Relaxed surfaces of InSi23 (Pm-3n)

Miller indices refer to the conventional cell with roughly a = 10.2 Å. A slab's termination, or an adsorbate's site, needn't be the most stable one. Unless it was free, the lattice is the bulk crystal's, which may come from another functional.

A (111) slab with C added as an adsorbate (1 C, 4 In and 92 Si atoms), relaxed in RPBE with the first 72 atoms held:
97
Lattice="14.5829 0 0 7.2915 12.6292 0 0 0 26.8491" pbc="T T F"
In 14.583 8.419 5.946
Si 0 0 6.399
Si 2.255 0.426 6.717
Si 13.087 1.74 6.717
Si 6.532 10.463 6.717
Si 14.495 5.469 7.15
Si 17.182 9.819 7.15
Si 12.071 9.971 7.15
Si 9.103 0.892 7.866
Si 3.512 4.3 7.866
Si 9.259 7.438 7.866
Si 14.469 3.196 7.992
Si 19.163 10.933 7.992
Si 10.116 11.129 7.992
Si 11.46 0.685 8.081
Si 2.155 2.362 8.081
Si 16.558 5.926 8.095
Si 11.436 7.956 8.095
Si 8.259 9.582 8.081
Si 15.754 11.376 8.095
Si 13.228 6.613 8.797
Si 16.825 8.149 8.797
Si 13.696 10.496 8.797
Si 7.291 4.21 8.897
In 0 0 9.198
Si 14.583 8.419 9.499
Si 8.147 2.112 9.643
Si 5.047 4.518 9.643
Si 8.681 6 9.643
Si 2.676 1.545 10.29
Si 11.907 1.545 10.29
Si 13.727 3.086 10.332
Si 7.291 9.539 10.29
Si 19.63 10.345 10.332
Si 10.392 11.827 10.332
Si 12.76 5.262 10.686
Si 18.229 8.419 10.686
Si 12.76 11.577 10.686
Si 6.436 1.124 11.04
Si 10.392 5.012 11.04
Si 5.047 6.494 11.04
Si 4.615 2.665 11.082
Si 9.968 2.665 11.082
Si 7.291 7.3 11.082
Si 15.439 2.098 11.729
Si 8.681 10.839 11.729
Si 19.63 12.321 11.729
Si 14.583 8.419 11.873
In 7.291 4.21 12.175
Si 0 0 12.476
Si 13.727 6.321 12.62
Si 16.828 8.727 12.62
Si 13.194 10.209 12.62
Si 7.291 1.119 13.267
Si 9.536 1.926 13.309
Si 4.191 3.408 13.309
Si 4.615 5.755 13.267
Si 9.968 5.755 13.267
Si 8.147 7.296 13.309
Si 10.937 0 13.663
Si 1.823 3.157 13.663
Si 9.114 9.472 13.663
Si 15.439 5.334 14.017
Si 11.483 9.221 14.017
Si 16.828 10.703 14.017
Si 11.907 6.874 14.059
Si 17.259 6.874 14.059
Si 14.583 11.51 14.059
Si 5.902 2.42 14.706
Si 9.536 3.902 14.706
Si 6.436 6.308 14.706
Si 0 0 14.85
Si 7.291 4.208 15.126
In 14.585 8.507 15.258
Si 1.669 1.548 15.43
Si 12.347 0.178 15.606
Si 8.145 10.562 15.586
C 3.149 0.5 15.905
Si 17.789 7.753 16.245
Si 13.603 11.5 16.232
Si 4.95 0.886 16.309
Si 12.651 2.384 16.323
Si 11.248 4.162 16.327
Si 14.695 5.323 16.317
Si 12.453 6.204 16.311
Si 11.858 9.885 16.295
Si 17.359 10.128 16.336
Si 6.095 9.675 16.392
Si 5.554 7.469 16.592
Si 14.81 2.995 16.72
Si 10.074 11.439 16.709
Si 19.224 11.229 17.331
Si 16.002 6.862 17.53
Si 15.333 10.585 17.557
Si 12.129 8.047 17.834
Si 14.44 8.502 18.035
Si 3.265 0.743 18.051

A (111) slab with C added as an adsorbate (1 C, 4 In and 92 Si atoms), relaxed in RPBE with the first 71 atoms held:
97
Lattice="14.5829 0 0 7.2915 12.6292 0 0 0 26.8491" pbc="T T F"
Si 14.583 8.419 6.435
Si 16.082 6.626 6.546
Si 12.281 8.018 6.546
Si 15.386 10.614 6.546
Si 14.591 3.11 7.399
Si 9.981 11.067 7.399
Si 19.177 11.081 7.399
Si 5.387 0.917 7.918
Si 11.095 4.207 7.918
Si 5.392 7.505 7.918
Si 3.162 0.574 7.954
Si 12.505 2.451 7.954
Si 14.69 5.37 8.008
Si 12.428 6.179 8.039
Si 17.601 7.673 8.039
Si 6.208 9.604 7.954
Si 11.889 9.852 8.008
Si 17.17 10.037 8.008
Si 13.72 11.406 8.039
Si 12.345 0.273 8.782
Si 1.355 1.802 8.782
Si 8.175 10.554 8.782
Si 7.291 4.21 8.897
In 14.583 8.419 9.198
Si 0 0 9.499
Si 5.902 2.42 9.643
Si 9.536 3.902 9.643
Si 6.436 6.308 9.643
Si 15.439 5.334 10.332
Si 11.907 6.874 10.29
Si 17.259 6.874 10.29
Si 11.483 9.221 10.332
Si 16.828 10.703 10.332
Si 14.583 11.51 10.29
Si 10.937 0 10.686
Si 1.823 3.157 10.686
Si 9.114 9.472 10.686
Si 9.536 1.926 11.04
Si 4.191 3.408 11.04
Si 8.147 7.296 11.04
Si 7.291 1.119 11.082
Si 4.615 5.755 11.082
Si 9.968 5.755 11.082
Si 13.727 6.321 11.729
Si 16.828 8.727 11.729
Si 13.194 10.209 11.729
Si 0 0 11.873
In 7.291 4.21 12.175
Si 14.583 8.419 12.476
Si 15.439 2.098 12.62
Si 8.681 10.839 12.62
Si 19.63 12.321 12.62
Si 6.436 1.124 13.309
Si 4.615 2.665 13.267
Si 9.968 2.665 13.267
Si 10.392 5.012 13.309
Si 5.047 6.494 13.309
Si 7.291 7.3 13.267
Si 12.76 5.262 13.663
Si 18.229 8.419 13.663
Si 12.76 11.577 13.663
Si 13.727 3.086 14.017
Si 19.63 10.345 14.017
Si 10.392 11.827 14.017
Si 2.676 1.545 14.059
Si 11.907 1.545 14.059
Si 7.291 9.539 14.059
Si 8.147 2.112 14.706
Si 5.047 4.518 14.706
Si 8.681 6 14.706
Si 14.583 8.419 14.85
Si 7.292 4.209 15.093
In 21.849 12.595 15.311
Si 13.201 6.63 15.532
Si 16.867 8.369 15.612
Si 13.681 10.468 15.567
Si 11.345 7.944 16.179
Si 9.239 0.726 16.271
Si 11.577 0.673 16.296
Si 2.11 2.39 16.256
Si 8.195 9.544 16.289
Si 18.982 10.873 16.267
Si 14.418 3.205 16.397
Si 3.442 4.369 16.44
Si 16.603 6.117 16.393
Si 10.055 11.103 16.358
Si 15.759 11.225 16.401
Si 9.194 7.378 16.565
C 17.271 9.962 16.628
Si 14.479 5.54 17.225
Si 12.02 9.939 17.171
Si 2.094 0.404 17.572
Si 6.39 10.463 17.573
Si 13.001 1.84 17.809
Si 21.723 12.62 18.027
In 14.297 8.357 18.218
Si 16.564 10.114 18.415

A (111) slab (4 In and 92 Si atoms), relaxed in RPBE with the first 72 atoms held:
96
Lattice="14.5829 0 0 7.2915 12.6292 0 0 0 26.8491" pbc="T T F"
In 14.583 8.419 5.946
Si 0 0 6.399
Si 2.255 0.426 6.717
Si 13.087 1.74 6.717
Si 6.532 10.463 6.717
Si 14.495 5.469 7.15
Si 17.182 9.819 7.15
Si 12.071 9.971 7.15
Si 9.103 0.892 7.866
Si 3.512 4.3 7.866
Si 9.259 7.438 7.866
Si 14.469 3.196 7.992
Si 19.163 10.933 7.992
Si 10.116 11.129 7.992
Si 11.46 0.685 8.081
Si 2.155 2.362 8.081
Si 16.558 5.926 8.095
Si 11.436 7.956 8.095
Si 8.259 9.582 8.081
Si 15.754 11.376 8.095
Si 13.228 6.613 8.797
Si 16.825 8.149 8.797
Si 13.696 10.496 8.797
Si 7.291 4.21 8.897
In 0 0 9.198
Si 14.583 8.419 9.499
Si 8.147 2.112 9.643
Si 5.047 4.518 9.643
Si 8.681 6 9.643
Si 2.676 1.545 10.29
Si 11.907 1.545 10.29
Si 13.727 3.086 10.332
Si 7.291 9.539 10.29
Si 19.63 10.345 10.332
Si 10.392 11.827 10.332
Si 12.76 5.262 10.686
Si 18.229 8.419 10.686
Si 12.76 11.577 10.686
Si 6.436 1.124 11.04
Si 10.392 5.012 11.04
Si 5.047 6.494 11.04
Si 4.615 2.665 11.082
Si 9.968 2.665 11.082
Si 7.291 7.3 11.082
Si 15.439 2.098 11.729
Si 8.681 10.839 11.729
Si 19.63 12.321 11.729
Si 14.583 8.419 11.873
In 7.291 4.21 12.175
Si 0 0 12.476
Si 13.727 6.321 12.62
Si 16.828 8.727 12.62
Si 13.194 10.209 12.62
Si 7.291 1.119 13.267
Si 9.536 1.926 13.309
Si 4.191 3.408 13.309
Si 4.615 5.755 13.267
Si 9.968 5.755 13.267
Si 8.147 7.296 13.309
Si 10.937 0 13.663
Si 1.823 3.157 13.663
Si 9.114 9.472 13.663
Si 15.439 5.334 14.017
Si 11.483 9.221 14.017
Si 16.828 10.703 14.017
Si 11.907 6.874 14.059
Si 17.259 6.874 14.059
Si 14.583 11.51 14.059
Si 5.902 2.42 14.706
Si 9.536 3.902 14.706
Si 6.436 6.308 14.706
Si 0 0 14.85
Si 7.294 4.211 15.137
In 14.796 8.481 15.243
Si 8.065 10.505 15.54
Si 12.325 0.114 15.623
Si 1.37 1.784 15.562
Si 5.22 0.773 16.249
Si 11.278 4.182 16.254
Si 14.673 5.463 16.325
Si 12.429 6.267 16.326
Si 17.736 7.676 16.292
Si 11.944 9.781 16.347
Si 17.322 10.077 16.344
Si 13.732 11.366 16.304
Si 6.02 9.581 16.361
Si 12.347 2.245 16.649
Si 14.396 3.171 16.606
Si 5.521 7.378 16.627
Si 10.061 11.15 16.58
Si 3.046 0.763 16.879
Si 19.214 11.153 17.321
Si 16.1 6.691 17.754
Si 15.423 10.555 17.752
Si 12.167 8.01 17.953
Si 14.517 8.407 17.954

A (111) slab with In beyond the crystal's formula (5 In and 92 Si atoms), relaxed in r2SCAN:
97
Lattice="14.439 0 0 7.2195 12.5045 0 0 0 26.7274" pbc="T T F"
Si 0 0 7.321
In 14.439 8.336 7.656
Si 2.204 0.43 7.824
Si 12.964 1.693 7.824
Si 6.49 10.381 7.824
Si 14.335 5.595 8.583
Si 16.866 9.617 8.583
Si 12.117 9.798 8.583
Si 14.304 3.217 9.028
Si 18.94 10.779 9.028
Si 10.073 11.013 9.028
Si 11.306 0.651 9.141
Si 8.952 0.868 9.052
Si 2.131 2.388 9.141
Si 3.495 4.318 9.052
Si 9.212 7.319 9.052
Si 8.222 9.465 9.141
Si 16.428 5.882 9.48
Si 11.319 7.841 9.48
Si 15.57 11.286 9.48
In 0 0 9.996
Si 13.078 6.585 10.306
Si 16.636 8.034 10.306
Si 13.602 10.39 10.306
Si 7.219 4.168 10.719
Si 8.047 1.999 10.882
Si 4.927 4.537 10.882
Si 8.685 5.969 10.882
Si 14.439 8.336 11.055
Si 11.773 1.512 11.32
Si 2.642 1.553 11.32
Si 13.57 3.069 11.328
Si 7.243 9.44 11.32
Si 19.435 10.217 11.328
Si 10.312 11.722 11.328
Si 12.688 5.125 12.095
Si 18.095 8.425 12.095
Si 12.534 11.458 12.095
Si 4.525 2.628 12.228
Si 9.9 2.605 12.228
Si 7.233 7.272 12.228
Si 6.331 1.09 12.292
Si 10.33 4.938 12.292
Si 4.998 6.477 12.292
Si 15.269 2.124 12.703
Si 8.644 10.724 12.703
Si 19.404 12.161 12.703
Si 0 0 13.335
In 7.219 4.168 13.364
Si 14.439 8.336 13.392
Si 13.609 6.213 14.025
Si 16.693 8.68 14.025
Si 13.015 10.117 14.025
Si 9.441 1.859 14.435
Si 4.109 3.399 14.435
Si 8.108 7.246 14.435
Si 7.206 1.065 14.499
Si 4.539 5.732 14.499
Si 9.914 5.708 14.499
Si 16.19 3.211 14.632
Si 9.125 9.383 14.632
Si 18.002 12.415 14.632
Si 15.308 5.267 15.399
Si 11.797 6.784 15.407
Si 17.105 6.824 15.407
Si 11.346 9.119 15.399
Si 16.663 10.624 15.399
Si 14.415 11.401 15.407
Si 0 0 15.672
Si 5.754 2.367 15.845
Si 9.512 3.8 15.845
Si 6.392 6.337 15.845
Si 7.219 4.168 16.008
Si 12.242 0.302 16.421
Si 1.361 1.752 16.421
Si 8.056 10.45 16.421
In 14.439 8.336 16.731
Si 3.12 0.496 17.248
Si 12.45 2.454 17.248
Si 6.089 9.555 17.248
Si 12.308 5.948 17.586
Si 17.572 7.685 17.586
Si 13.436 11.376 17.586
Si 5.227 1.018 17.676
Si 10.944 4.018 17.676
Si 14.574 5.119 17.7
Si 5.487 7.469 17.676
Si 11.586 9.828 17.7
Si 17.158 10.062 17.7
Si 14.543 2.742 18.145
Si 9.542 11.043 18.145
Si 19.232 11.224 18.145
Si 15.913 6.643 18.904
Si 12.235 7.906 18.904
Si 15.168 10.46 18.904
In 0 0 19.072
Si 14.439 8.336 19.407

A (111) slab (8 In and 184 Si atoms), relaxed in r2SCAN:
192
Lattice="14.439 0 0 0 25.0091 0 0 0 26.7274" pbc="T T F"
Si 0.002 0.003 7.314
In 7.224 4.17 7.628
Si 7.209 12.499 7.745
In 14.436 16.67 7.656
Si 0.732 2.126 7.817
Si 8.712 10.797 7.845
Si 4.98 12.064 7.829
Si 1.472 23.319 7.829
Si 12.242 24.58 7.829
Si 7.946 14.644 7.855
Si 9.552 2.709 8.568
Si 4.792 2.877 8.562
Si 7.319 6.918 8.591
Si 2.327 15.212 8.604
Si 12.008 15.39 8.608
Si 0.1 19.417 8.58
Si 11.592 1.493 9.028
Si 2.716 1.723 9.025
Si 7.358 9.288 9.039
Si 4.362 13.99 9.037
Si 9.937 14.233 9.043
Si 10.938 20.692 9.047
Si 0.133 21.795 9.029
Si 13.443 3.038 9.141
Si 12.453 5.187 9.053
Si 3.733 8.194 9.074
Si 12.7 11.639 9.066
Si 5.226 17.686 9.067
Si 12.307 22.621 9.143
Si 5.489 24.137 9.052
Si 3.134 24.357 9.143
Si 5.096 10.121 9.153
Si 10.35 11.86 9.157
Si 6.205 15.541 9.157
Si 6.093 1.215 9.466
Si 10.345 4.664 9.472
Si 5.228 6.618 9.48
Si 13.307 13.721 9.493
Si 3.117 17.174 9.488
Si 12.446 19.132 9.48
In 0.004 0.005 9.981
Si 8.062 2.111 10.286
Si 5.02 4.46 10.284
Si 8.585 5.919 10.296
Si 0.834 14.62 10.315
Si 12.241 16.984 10.317
Si 1.356 18.43 10.305
Si 0 8.337 10.717
Si 7.219 20.842 10.719
Si 12.973 6.536 10.886
Si 2.291 7.968 10.892
Si 13.612 10.504 10.887
Si 5.755 19.042 10.888
Si 9.511 20.472 10.881
Si 6.393 23.012 10.886
Si 7.22 4.164 11.021
Si 0 16.677 11.059
Si 11.344 0.784 11.328
Si 2.227 2.289 11.327
Si 14.418 3.067 11.321
Si 8.085 9.43 11.337
Si 4.59 10.96 11.323
Si 9.87 10.996 11.324
Si 4.129 13.289 11.335
Si 9.443 14.788 11.337
Si 7.195 15.554 11.324
Si 0.87 21.941 11.328
Si 2.668 23.497 11.321
Si 11.794 23.457 11.32
Si 9.12 1.056 12.091
Si 3.575 4.079 12.09
Si 8.966 7.37 12.095
Si 1.907 13.55 12.099
Si 10.779 16.582 12.101
Si 1.751 19.885 12.097
Si 14.427 5.234 12.233
Si 2.707 9.881 12.225
Si 11.747 9.905 12.223
Si 7.203 17.725 12.222
Si 4.54 22.406 12.233
Si 9.912 22.382 12.229
Si 2.227 6.024 12.297
Si 11.325 7.569 12.294
Si 0.894 11.411 12.291
Si 9.435 18.529 12.29
Si 4.109 20.074 12.294
Si 8.108 23.925 12.296
Si 2.254 0.345 12.7
Si 13.015 1.781 12.7
Si 6.398 10.393 12.708
Si 9.458 12.847 12.709
Si 5.801 14.271 12.709
Si 13.608 22.885 12.701
Si -0.001 0 13.332
Si 7.219 4.168 13.34
In 0 8.336 13.364
Si 7.22 12.505 13.387
Si 0.001 16.673 13.396
In 7.219 20.841 13.364
Si 8.638 2.402 14.018
Si 4.981 3.825 14.018
Si 8.041 6.28 14.019
Si 1.424 14.892 14.027
Si 12.185 16.328 14.027
Si 0.831 18.796 14.027
Si 13.545 5.261 14.436
Si 3.114 9.104 14.433
Si 12.212 10.648 14.43
Si 6.331 17.757 14.432
Si 10.33 21.608 14.433
Si 5.004 23.152 14.438
Si 2.692 6.768 14.504
Si 11.732 6.792 14.502
Si 0.012 11.439 14.494
Si 4.527 19.3 14.499
Si 9.899 19.275 14.495
Si 7.236 23.957 14.505
Si 3.66 0.091 14.627
Si 12.532 3.122 14.628
Si 5.473 9.303 14.632
Si 10.864 12.593 14.637
Si 5.319 15.617 14.636
Si 12.688 21.796 14.63
Si 7.244 1.119 15.404
Si 4.996 1.884 15.39
Si 10.31 3.383 15.392
Si 4.569 5.677 15.403
Si 9.849 5.712 15.404
Si 6.354 7.243 15.39
Si 0.021 13.606 15.406
Si 12.212 14.383 15.4
Si 3.095 15.889 15.399
Si 2.645 18.225 15.407
Si 11.771 18.184 15.406
Si 13.569 19.741 15.4
Si 7.219 12.509 15.706
Si 0 25.005 15.669
Si 0.827 6.168 15.84
Si 12.148 8.705 15.835
Si 1.466 10.137 15.841
Si 8.046 18.67 15.841
Si 4.928 21.21 15.846
Si 8.684 22.64 15.839
Si 0 8.336 16.01
Si 7.219 20.84 16.008
Si 13.605 2.053 16.412
Si 5.854 10.754 16.431
Si 9.419 12.213 16.443
Si 6.377 14.562 16.441
Si 13.083 23.252 16.422
Si 2.198 24.698 16.41
In 14.435 16.667 16.747
Si 1.132 2.951 17.234
Si 9.211 10.055 17.247
Si 1.993 22.55 17.248
Si 11.322 24.508 17.239
Si 4.094 12.008 17.255
Si 8.346 15.457 17.262
Si 8.234 1.132 17.57
Si 4.089 4.813 17.571
Si 9.343 6.552 17.574
Si 0.996 13.634 17.586
Si 11.305 17.325 17.585
Si 2.132 19.061 17.585
Si 4.502 2.44 17.685
Si 10.077 2.683 17.69
Si 1.739 5.034 17.661
Si 7.081 7.385 17.688
Si 10.706 8.479 17.653
Si 1.986 11.485 17.674
Si 11.723 14.95 17.703
Si 2.847 15.18 17.7
Si 8.95 17.544 17.675
Si 14.306 19.887 17.699
Si 3.501 20.99 17.68
Si 9.213 23.995 17.661
Si 2.431 1.282 18.119
Si 12.112 1.46 18.124
Si 7.12 9.755 18.137
Si 14.339 22.264 18.147
Si 9.647 13.795 18.165
Si 4.887 13.964 18.159
Si 6.493 2.029 18.872
Si 9.459 4.609 18.899
Si 5.727 5.875 18.883
Si 13.707 14.547 18.91
Si 2.197 17.102 18.899
Si 12.967 18.362 18.899
Si 7.23 4.174 18.982
In 0.003 0.002 19.072
In 7.215 12.502 19.099
Si 14.437 16.67 19.414

A (111) slab with In3Si15 beyond the crystal's formula (10 In and 176 Si atoms), relaxed in r2SCAN:
186
Lattice="14.439 0 0 0 25.0091 0 0 0 26.7274" pbc="T T F"
In 14.417 16.762 7.172
Si 0.02 0.028 7.316
In 7.221 4.017 7.631
Si 0.74 2.161 7.804
Si 1.484 23.34 7.831
Si 12.263 24.588 7.826
Si 2.297 14.984 8.209
Si 11.816 15.468 8.192
Si 7.453 6.907 8.315
Si 0.134 19.493 8.5
Si 9.591 2.719 8.62
Si 4.775 2.904 8.661
Si 11.622 1.49 9.039
Si 2.696 1.735 9.044
Si 5.036 10.427 8.968
Si 10.077 11.662 8.969
Si 6.492 15.377 8.96
Si 10.958 20.684 8.981
Si 0.149 21.821 9.046
Si 13.455 3.055 9.149
Si 12.456 5.205 9.061
In 7.226 12.506 9.082
Si 12.317 22.623 9.136
Si 5.497 24.162 9.068
Si 13.251 13.909 9.188
Si 2.969 17.005 9.197
Si 3.139 24.37 9.151
Si 5.367 6.582 9.335
Si 12.401 11.839 9.332
Si 5.192 17.311 9.317
Si 3.993 8.354 9.367
Si 12.482 19.106 9.365
Si 6.109 1.235 9.509
Si 10.344 4.705 9.487
Si 6.607 8.76 9.626
Si 10.741 13.859 9.615
Si 4.259 14.859 9.609
In 0.014 0.019 9.973
Si 0.848 14.634 10.106
Si 12.225 16.907 10.081
Si 8.546 5.958 10.235
Si 1.345 18.387 10.18
Si 8.078 2.132 10.319
Si 5.061 4.503 10.354
Si 14.409 8.412 10.709
Si 7.245 20.765 10.677
Si 9.555 20.452 10.839
Si 12.97 6.574 10.884
Si 14.409 16.647 10.896
Si 5.794 18.933 10.921
Si 6.409 22.95 10.851
Si 2.285 8.056 10.963
Si 13.518 10.567 10.967
Si 7.256 4.193 11.071
Si 7.313 15.451 11.236
Si 11.355 0.783 11.335
Si 2.229 2.313 11.342
Si 14.424 3.103 11.33
Si 9.738 10.952 11.254
Si 4.569 11.092 11.258
Si 0.899 21.921 11.338
Si 2.692 23.478 11.322
Si 11.807 23.456 11.31
Si 7.937 9.372 11.514
Si 4.097 13.445 11.518
Si 9.587 14.705 11.517
Si 1.792 13.606 12.021
Si 10.876 16.62 12.008
Si 1.805 19.815 11.994
Si 9.126 1.027 12.097
Si 3.558 4.126 12.104
Si 8.939 7.333 12.109
Si 14.418 5.276 12.244
Si 2.686 10.007 12.24
Si 7.303 17.63 12.197
Si 4.559 22.344 12.202
Si 9.93 22.356 12.21
Si 2.21 6.079 12.325
Si 11.299 7.567 12.304
Si 11.638 9.913 12.25
Si 0.814 11.483 12.328
Si 9.512 18.527 12.263
Si 4.143 19.995 12.287
Si 8.115 23.885 12.273
Si 2.27 0.338 12.692
Si 13.024 1.802 12.698
Si 13.631 22.908 12.688
Si 6.28 10.453 12.799
Si 9.414 12.734 12.798
Si 5.911 14.286 12.779
Si 0.015 16.692 13.214
Si 0.011 0.019 13.32
In 7.25 20.789 13.345
Si 7.208 4.149 13.408
In 14.409 8.388 13.382
Si 7.204 12.485 13.513
Si 1.309 14.891 13.948
Si 12.245 16.443 13.93
Si 0.939 18.724 13.928
Si 8.634 2.366 14.029
Si 4.949 3.83 14.036
Si 8.027 6.269 14.039
Si 3.076 9.182 14.441
Si 6.405 17.694 14.399
Si 10.36 21.611 14.423
Si 5.009 23.098 14.403
Si 13.544 5.293 14.455
Si 2.661 6.833 14.525
Si 11.729 6.821 14.517
Si 12.147 10.65 14.464
Si 14.356 11.547 14.53
Si 4.533 19.17 14.487
Si 10.021 19.264 14.477
Si 7.241 23.902 14.483
Si 3.662 0.042 14.623
Si 12.532 3.141 14.631
Si 12.719 21.845 14.618
Si 5.414 9.362 14.734
Si 10.783 12.557 14.719
Si 5.428 15.571 14.706
Si 12.072 14.472 15.21
Si 3.123 15.733 15.21
Si 13.721 19.805 15.214
Si 7.235 1.065 15.397
Si 4.99 1.855 15.385
Si 10.304 3.385 15.392
Si 4.528 5.699 15.406
Si 9.852 5.722 15.418
Si 6.32 7.257 15.39
Si 14.345 13.727 15.491
Si 2.65 18.085 15.469
Si 11.92 18.225 15.473
Si 14.402 24.984 15.657
Si 1.426 10.245 15.807
Si 7.25 12.53 15.831
Si 8.14 18.61 15.76
Si 4.934 21.121 15.764
Si 8.689 22.603 15.844
Si 0.81 6.227 15.876
Si 12.104 8.725 15.889
Si 7.249 20.765 16.019
Si 14.413 8.412 16.05
Si 13.581 2.036 16.408
Si 2.159 24.674 16.374
Si 5.875 10.79 16.548
Si 13.112 23.219 16.492
Si 9.434 12.271 16.646
Si 6.372 14.543 16.621
In 7.206 4.149 16.755
Si 2.961 14.318 17.119
Si 10.917 15.319 17.113
Si 0.612 20.417 17.102
Si 1.11 2.933 17.218
Si 11.315 24.472 17.241
Si 9.176 10.071 17.362
Si 2.027 11.866 17.41
Si 9.258 17.338 17.395
Si 3.226 20.823 17.36
Si 1.852 22.595 17.392
Si 4.25 12.172 17.53
Si 8.408 15.268 17.539
Si 8.203 1.113 17.578
Si 4.081 4.807 17.576
Si 9.341 6.554 17.591
In 14.432 16.671 17.646
Si 4.523 2.434 17.683
Si 10.037 2.678 17.688
Si 1.723 5.016 17.659
Si 7.071 7.357 17.681
Si 10.701 8.493 17.746
Si 9.202 23.972 17.666
Si 0.727 13.8 17.767
Si 11.581 17.515 17.759
Si 2.183 18.75 17.759
Si 2.444 1.264 18.067
Si 12.067 1.449 18.107
Si 7.086 9.685 18.228
Si 14.205 22.27 18.412
Si 9.842 13.709 18.535
Si 4.922 14.193 18.518
Si 6.479 2.007 18.924
Si 9.396 4.589 18.902
Si 5.736 5.837 18.896
In -0.001 0.152 19.097
Si 7.2 4.14 19.411
In 7.242 12.415 19.556

A (111) slab with In10Si15 beyond the crystal's formula (13 In and 84 Si atoms), relaxed in r2SCAN:
97
Lattice="14.439 0 0 7.2195 12.5045 0 0 0 26.1294" pbc="T T F"
In 0 0 6.859
In 6.631 2.432 7.574
In 9.017 4.527 7.574
In 6.01 5.546 7.574
In 14.439 8.336 7.654
Si 12.034 1.345 8.246
Si 2.367 1.41 8.246
Si 7.257 9.749 8.246
Si 15.904 5.263 8.487
Si 11.045 8.604 8.487
Si 16.368 11.142 8.487
Si 10.052 2.457 8.841
Si 4.322 2.571 8.841
Si 7.285 7.476 8.841
Si 8.322 0.857 8.87
Si 3.801 4.869 8.87
Si 9.536 6.779 8.87
Si 15.455 3.072 9.024
Si 9.372 10.088 9.024
Si 18.49 11.849 9.024
Si 13.551 2.038 9.906
Si 20.338 10.716 9.906
Si 9.429 12.255 9.906
In 7.219 4.168 10.231
Si 14.439 8.336 10.469
Si 0 0 10.626
Si 15.25 6.125 10.589
Si 12.119 8.74 10.589
Si 15.948 10.144 10.589
Si 7.274 1.09 11.017
Si 5.019 1.905 11.049
Si 10.28 3.394 11.049
Si 4.527 5.66 11.017
Si 9.858 5.754 11.017
Si 6.36 7.205 11.049
Si 3.662 0.093 11.731
Si 12.528 3.125 11.731
Si 5.469 9.287 11.731
Si 17.098 6.742 11.939
Si 11.729 6.831 11.939
Si 14.491 11.436 11.939
Si 13.516 5.261 11.984
Si 17.564 9.075 11.984
Si 12.237 10.673 11.984
Si 8.637 2.394 12.459
Si 4.975 3.828 12.459
Si 8.047 6.283 12.459
Si 0 0 12.976
In 14.439 8.336 13.065
Si 7.219 4.168 13.154
Si 2.245 0.34 13.67
Si 13.022 1.774 13.67
Si 6.392 10.39 13.67
Si 16.641 5.999 14.145
Si 11.314 7.598 14.145
Si 15.362 11.412 14.145
Si 14.387 5.237 14.191
Si 17.149 9.841 14.191
Si 11.78 9.931 14.191
Si 9.131 1.044 14.398
Si 3.558 4.075 14.398
Si 8.97 7.386 14.398
Si 11.379 0.774 15.081
Si 2.2 2.263 15.081
Si 14.385 3.078 15.113
Si 8.079 9.467 15.081
Si 19.02 10.918 15.113
Si 9.912 11.013 15.113
Si 7.219 4.168 15.504
Si 12.93 6.529 15.54
Si 16.759 7.933 15.54
Si 13.628 10.547 15.54
Si 14.439 8.336 15.661
In 0 0 15.898
Si 8.108 2.13 16.224
Si 5.01 4.418 16.224
Si 8.54 5.956 16.224
Si 6.203 1.096 17.105
Si 10.388 4.824 17.105
Si 5.067 6.584 17.105
Si 2.898 1.597 17.288
Si 11.607 1.711 17.288
Si 13.337 3.311 17.259
Si 7.154 9.196 17.288
Si 19.342 9.894 17.259
Si 10.638 11.804 17.259
Si 12.51 5.531 17.642
Si 17.833 8.069 17.642
Si 12.974 11.41 17.642
Si 4.852 2.758 17.884
Si 9.625 2.823 17.884
Si 7.182 6.924 17.884
In 14.439 8.336 18.476
In 15.027 1.736 18.555
In 8.429 11.127 18.555
In 19.861 12.146 18.555
In 7.219 4.168 19.27
